Relaxed crystal structures

MoNCl3 (P-1), relaxed in r2SCAN+rVV10:
{"group": "P-1", "cell": {"a": 9.102, "b": 7.741, "c": 8.116, "alpha": 110.37, "beta": 98.79, "gamma": 107.51}, "sites": [["Mo", "2i", 0.2721, 0.9833, 0.9392], ["Mo", "2i", 0.8675, 0.8661, 0.6389], ["N", "2i", 0.1058, 0.9347, 0.7823], ["N", "2i", 0.808, 0.9367, 0.8277], ["Cl", "2i", 0.3839, 0.324, 0.0464], ["Cl", "2i", 0.204, 0.6844, 0.963], ["Cl", "2i", -0.0176, 0.1927, 0.6518], ["Cl", "2i", 0.8388, 0.5491, 0.597], ["Cl", "2i", 0.4441, 0.9206, 0.7629], ["Cl", "2i", 0.6397, 0.7739, 0.4169]]}

ZrTiN2Cl2 (P21/m), relaxed in r2SCAN+rVV10:
{"group": "P2_1/m", "cell": {"a": 8.009, "b": 3.405, "c": 8.039, "beta": 89.41}, "sites": [["Ti", "2e", 0.8757, 0.25, 0.0919], ["Zr", "2e", 0.3734, 0.25, 0.1174], ["N", "2e", 0.8819, 0.75, 0.955], ["N", "2e", 0.3691, 0.75, 0.9613], ["Cl", "2e", 0.8714, 0.75, 0.3189], ["Cl", "2e", 0.3692, 0.75, 0.3581]]}

ZrTiN2Cl2 (P21/m), relaxed in r2SCAN+rVV10:
{"group": "P2_1/m", "cell": {"a": 6.802, "b": 4.017, "c": 7.984, "beta": 90.37}, "sites": [["Ti", "2e", 0.8822, 0.25, 0.0933], ["Zr", "2e", 0.3733, 0.25, 0.1171], ["N", "2e", 0.114, 0.25, 0.9521], ["N", "2e", 0.6351, 0.25, 0.9621], ["Cl", "2e", 0.1107, 0.25, 0.3399], ["Cl", "2e", 0.6377, 0.25, 0.3417]]}

ZrTiN2Cl2 (Pmm2), relaxed in r2SCAN+rVV10:
{"group": "Pmm2", "cell": {"a": 4.017, "b": 3.399, "c": 7.967}, "sites": [["Ti", "1b", 0, 0.5, 0.093], ["Zr", "1c", 0.5, 0, 0.8814], ["N", "1a", 0, 0, 0.957], ["N", "1d", 0.5, 0.5, 0.0412], ["Cl", "1a", 0, 0, 0.3204], ["Cl", "1d", 0.5, 0.5, 0.6372]]}

HfTiN2Cl2 (Pmm2), relaxed in r2SCAN+rVV10:
{"group": "Pmm2", "cell": {"a": 4.02, "b": 3.373, "c": 7.921}, "sites": [["Ti", "1b", 0, 0.5, 0.093], ["Hf", "1c", 0.5, 0, 0.8841], ["N", "1a", 0, 0, 0.9541], ["N", "1d", 0.5, 0.5, 0.043], ["Cl", "1a", 0, 0, 0.3224], ["Cl", "1d", 0.5, 0.5, 0.6411]]}

HfTiN2Cl2 (P21/m), relaxed in r2SCAN+rVV10:
{"group": "P2_1/m", "cell": {"a": 8.008, "b": 3.378, "c": 7.976, "beta": 89.6}, "sites": [["Ti", "2e", 0.8763, 0.25, 0.0938], ["Hf", "2e", 0.3734, 0.25, 0.1141], ["N", "2e", 0.8813, 0.75, 0.954], ["N", "2e", 0.3697, 0.75, 0.9577], ["Cl", "2e", 0.8743, 0.75, 0.3228], ["Cl", "2e", 0.3699, 0.75, 0.3543]]}

ZrTiN2Cl2 (P21/m), no spin, relaxed in r2SCAN+rVV10:
{"group": "P2_1/m", "cell": {"a": 13.602, "b": 4.015, "c": 7.986, "beta": 90.17}, "sites": [["Ti", "2e", 0.9413, 0.25, 0.0935], ["Ti", "2e", 0.1787, 0.25, 0.0931], ["Zr", "2e", 0.4336, 0.25, 0.1159], ["Zr", "2e", 0.6958, 0.25, 0.1173], ["N", "2e", 0.0592, 0.25, 0.949], ["N", "2e", 0.301, 0.25, 0.9611], ["N", "2e", 0.5658, 0.25, 0.9657], ["N", "2e", 0.8235, 0.25, 0.9547], ["Cl", "2e", 0.0628, 0.25, 0.3238], ["Cl", "2e", 0.3003, 0.25, 0.3393], ["Cl", "2e", 0.5645, 0.25, 0.3549], ["Cl", "2e", 0.8273, 0.25, 0.3421]]}

ZrTiN2Cl2 (P21/m), no spin, relaxed in r2SCAN+rVV10:
{"group": "P2_1/m", "cell": {"a": 16.036, "b": 3.404, "c": 8.037, "beta": 90.61}, "sites": [["Ti", "2e", 0.9414, 0.25, 0.099], ["Ti", "2e", 0.1826, 0.25, 0.0866], ["Zr", "2e", 0.4341, 0.25, 0.1091], ["Zr", "2e", 0.6934, 0.25, 0.1234], ["N", "2e", 0.9389, 0.75, 0.9625], ["N", "2e", 0.1795, 0.75, 0.95], ["N", "2e", 0.4355, 0.75, 0.9522], ["N", "2e", 0.6952, 0.75, 0.9668], ["Cl", "2e", 0.944, 0.75, 0.3253], ["Cl", "2e", 0.185, 0.75, 0.3131], ["Cl", "2e", 0.4352, 0.75, 0.3505], ["Cl", "2e", 0.6943, 0.75, 0.3644]]}

HfTiN2Cl2 (P21/m), relaxed in r2SCAN+rVV10:
{"group": "P2_1/m", "cell": {"a": 16.029, "b": 3.377, "c": 7.977, "beta": 90.44}, "sites": [["Ti", "2e", 0.9408, 0.25, 0.0993], ["Ti", "2e", 0.1827, 0.25, 0.0893], ["Hf", "2e", 0.4345, 0.25, 0.1076], ["Hf", "2e", 0.6929, 0.25, 0.1189], ["N", "2e", 0.9388, 0.75, 0.9606], ["N", "2e", 0.1802, 0.75, 0.9501], ["N", "2e", 0.4358, 0.75, 0.95], ["N", "2e", 0.6944, 0.75, 0.9622], ["Cl", "2e", 0.9427, 0.75, 0.3276], ["Cl", "2e", 0.184, 0.75, 0.3178], ["Cl", "2e", 0.4349, 0.75, 0.3484], ["Cl", "2e", 0.694, 0.75, 0.3594]]}

HfTiN2Cl2 (P2/c), relaxed in r2SCAN+rVV10:
{"group": "P2/c", "cell": {"a": 5.247, "b": 7.945, "c": 5.237, "beta": 100}, "sites": [["Ti", "2e", 0, 0.0912, 0.25], ["Hf", "2f", 0.5, 0.8833, 0.25], ["N", "4g", 0.241, 0.9547, 0.4974], ["Cl", "4g", 0.2441, 0.3399, 0.4817]]}

HfTiN2Cl2 (P21/m), relaxed in r2SCAN+rVV10:
{"group": "P2_1/m", "cell": {"a": 5.993, "b": 3.487, "c": 9.342, "beta": 102.12}, "sites": [["Ti", "2e", 0.6279, 0.25, 0.1277], ["Hf", "2e", 0.1295, 0.75, 0.1466], ["N", "2e", 0.9345, 0.25, 0.0896], ["N", "2e", 0.4604, 0.75, 0.0916], ["Cl", "2e", 0.3656, 0.25, 0.3336], ["Cl", "2e", 0.8576, 0.75, 0.3334]]}

HfTiN2Cl2 (P2/m), relaxed in r2SCAN+rVV10:
{"group": "P2/m", "cell": {"a": 6, "b": 3.476, "c": 9.361, "beta": 102.38}, "sites": [["Ti", "2m", 0.8788, 0, 0.1292], ["Hf", "2n", 0.381, 0.5, 0.1461], ["N", "2m", 0.1872, 0, 0.0914], ["N", "2n", 0.7075, 0.5, 0.0904], ["Cl", "2m", 0.6169, 0, 0.3344], ["Cl", "2n", 0.108, 0.5, 0.3329]]}
